Relaxed structures: Fm-3m Cu(110) on I-42d AgAlTe2(110)

6 cells of Cu(110) on 1 of AgAlTe2(110), with [1-14] along [1-11]; the film is strained by +2.5% and −2.7% in the plane and +0.4% along its normal. The learned potential PET-MAD placed the film on the substrate, for up to three pairs of terminations. DFT then relaxed up to 6 Å on each side of the interface, with the rest of the substrate held and the rest of the film rigid, and the same atoms of each slab alone.

The interface (9 Ag, 9 Al, 60 Cu and 18 Te atoms), relaxed in r2SCAN+rVV10:
96
Lattice="7.5008 0 0 -2.1458 7.1874 0 0 0 44.8" pbc="T T F"
Te 0.201 2.845 6.762
Te 2.62 6.291 7.409
Ag 7.16 0.499 8.03
Al 2.142 3.804 8.024
Ag -0.656 3.458 9.311
Te 3.977 2.705 9.5
Al 3.734 0.082 9.588
Te -0.849 6.293 9.735
Te 2.865 6.362 11.723
Al 0 0 11.814
Ag 2.677 3.594 11.814
Te 0.079 2.622 11.905
Te -0.994 6.216 13.964
Ag 3.75 0 14.055
Te 3.938 2.768 14.146
Al -1.073 3.594 14.055
Te 0.187 2.768 16.205
Ag 0 0 16.296
Al 2.677 3.594 16.296
Te 2.756 6.216 16.386
Te 3.829 2.622 18.445
Al 3.75 0 18.536
Ag -1.073 3.594 18.536
Te -0.886 6.362 18.627
Al 7.486 0.024 20.746
Te 2.847 6.394 20.693
Te 0.091 2.629 20.85
Ag 2.687 3.636 20.762
Al 6.286 3.514 22.935
Te -1.055 6.148 22.863
Ag 3.656 0.024 23.008
Te 3.805 2.778 23.166
Te 0.101 2.806 25.105
Te 2.897 6.268 25.286
Ag 1.127 0.105 25.382
Al 3.748 3.681 25.671
Cu 6.461 0.81 26.847
Cu 1.583 4.334 26.822
Cu 2.37 1.971 26.935
Cu 5.813 3.232 26.92
Cu 5.062 5.584 26.872
Cu 0.958 6.773 26.95
Cu 1.037 0.184 28.107
Cu 4.428 1.405 28.134
Cu 3.712 3.761 28.127
Cu -0.411 5.012 28.149
Cu 0.305 2.588 28.203
Cu 2.983 6.191 28.16
Cu 6.48 0.796 29.379
Cu 2.363 1.981 29.43
Cu 5.752 3.195 29.433
Cu 1.648 4.39 29.377
Cu 5.027 5.574 29.401
Cu 0.93 6.794 29.435
Cu 1.009 0.187 30.663
Cu 4.424 1.393 30.662
Cu 0.309 2.591 30.69
Cu 3.689 3.784 30.664
Cu -0.401 4.987 30.664
Cu 2.985 6.187 30.669
Cu 6.463 0.792 31.921
Cu 2.366 1.99 31.933
Cu 5.744 3.186 31.929
Cu 1.648 4.39 31.923
Cu 5.044 5.583 31.922
Cu 0.926 6.783 31.935
Cu 1.02 0.194 33.194
Cu 4.413 1.392 33.194
Cu 0.305 2.59 33.194
Cu 3.698 3.788 33.194
Cu -0.41 4.986 33.194
Cu 2.983 6.184 33.194
Cu 6.467 0.794 34.435
Cu 2.359 1.992 34.435
Cu 5.752 3.19 34.435
Cu 1.644 4.388 34.435
Cu 5.036 5.586 34.435
Cu 0.928 6.784 34.435
Cu 1.02 0.199 35.673
Cu 4.413 1.397 35.673
Cu 0.305 2.595 35.673
Cu 3.698 3.793 35.673
Cu -0.41 4.991 35.673
Cu 2.983 6.189 35.673
Cu 6.465 0.795 36.97
Cu 2.357 1.993 36.97
Cu 5.75 3.191 36.97
Cu 1.642 4.389 36.97
Cu 5.035 5.587 36.97
Cu 0.927 6.785 36.97
Cu 1.018 0.196 38.109
Cu 4.411 1.394 38.109
Cu 0.303 2.592 38.109
Cu 3.696 3.79 38.109
Cu -0.413 4.988 38.109
Cu 2.98 6.186 38.109

The slab of I-42d AgAlTe2(110) alone (9 Ag, 9 Al and 18 Te atoms), relaxed in r2SCAN+rVV10:
36
Lattice="7.5008 0 0 -2.1458 7.1874 0 0 0 33.6" pbc="T T F"
Te 0.201 2.845 7.258
Te 2.62 6.291 7.905
Ag 7.16 0.499 8.526
Al 2.142 3.804 8.52
Ag -0.656 3.458 9.807
Te 3.977 2.705 9.995
Al 3.734 0.082 10.084
Te -0.849 6.293 10.231
Te 2.865 6.362 12.219
Al 0 0 12.31
Ag 2.677 3.594 12.31
Te 0.079 2.622 12.401
Te -0.994 6.216 14.46
Ag 3.75 0 14.55
Te 3.938 2.768 14.641
Al -1.073 3.594 14.55
Te 0.187 2.768 16.7
Ag 0 0 16.791
Al 2.677 3.594 16.791
Te 2.756 6.216 16.882
Te 3.829 2.622 18.941
Al 3.75 0 19.032
Ag -1.073 3.594 19.032
Te -0.886 6.362 19.123
Te 2.876 6.362 21.2
Al 0.019 0.018 21.261
Ag 2.674 3.57 21.295
Te 0.043 2.641 21.374
Te -0.923 6.215 23.362
Al 6.329 3.596 23.51
Te 3.888 2.605 23.614
Ag 1.878 6.829 23.796
Ag 6.933 0.196 25.068
Al 2.311 4.064 25.076
Te 0.061 2.885 25.682
Te 2.702 6.199 26.34

The strained slab of Fm-3m Cu(110) alone (60 Cu atoms), relaxed in r2SCAN+rVV10:
60
Lattice="7.5008 0 0 -2.1458 7.1874 0 0 0 25.6" pbc="T T F"
Cu 6.453 0.789 7.204
Cu 2.345 1.988 7.204
Cu 5.738 3.185 7.204
Cu 1.63 4.384 7.204
Cu 5.022 5.581 7.204
Cu 0.915 6.78 7.204
Cu 1.006 0.191 8.345
Cu 4.399 1.389 8.345
Cu 0.291 2.587 8.345
Cu 3.684 3.785 8.345
Cu -0.424 4.983 8.344
Cu 2.969 6.181 8.345
Cu 6.453 0.791 9.637
Cu 2.345 1.988 9.637
Cu 5.738 3.187 9.637
Cu 1.63 4.384 9.637
Cu 5.023 5.583 9.637
Cu 0.914 6.78 9.637
Cu 1.006 0.192 10.89
Cu 4.399 1.39 10.89
Cu 0.291 2.588 10.89
Cu 3.684 3.786 10.889
Cu -0.424 4.984 10.89
Cu 2.969 6.182 10.89
Cu 6.453 0.792 12.163
Cu 2.345 1.99 12.163
Cu 5.738 3.187 12.163
Cu 1.63 4.386 12.163
Cu 5.023 5.583 12.163
Cu 0.915 6.782 12.163
Cu 1.007 0.193 13.426
Cu 4.399 1.391 13.426
Cu 0.291 2.589 13.426
Cu 3.684 3.787 13.426
Cu -0.424 4.985 13.426
Cu 2.969 6.183 13.426
Cu 6.453 0.793 14.666
Cu 2.345 1.991 14.666
Cu 5.738 3.189 14.666
Cu 1.63 4.387 14.666
Cu 5.022 5.585 14.666
Cu 0.914 6.783 14.666
Cu 1.006 0.198 15.904
Cu 4.399 1.396 15.904
Cu 0.291 2.594 15.904
Cu 3.684 3.792 15.904
Cu -0.424 4.99 15.904
Cu 2.969 6.188 15.904
Cu 6.451 0.794 17.201
Cu 2.343 1.992 17.201
Cu 5.736 3.19 17.201
Cu 1.628 4.388 17.201
Cu 5.021 5.586 17.201
Cu 0.913 6.784 17.201
Cu 1.004 0.195 18.34
Cu 4.397 1.393 18.34
Cu 0.289 2.591 18.34
Cu 3.682 3.789 18.34
Cu -0.427 4.986 18.34
Cu 2.966 6.184 18.34
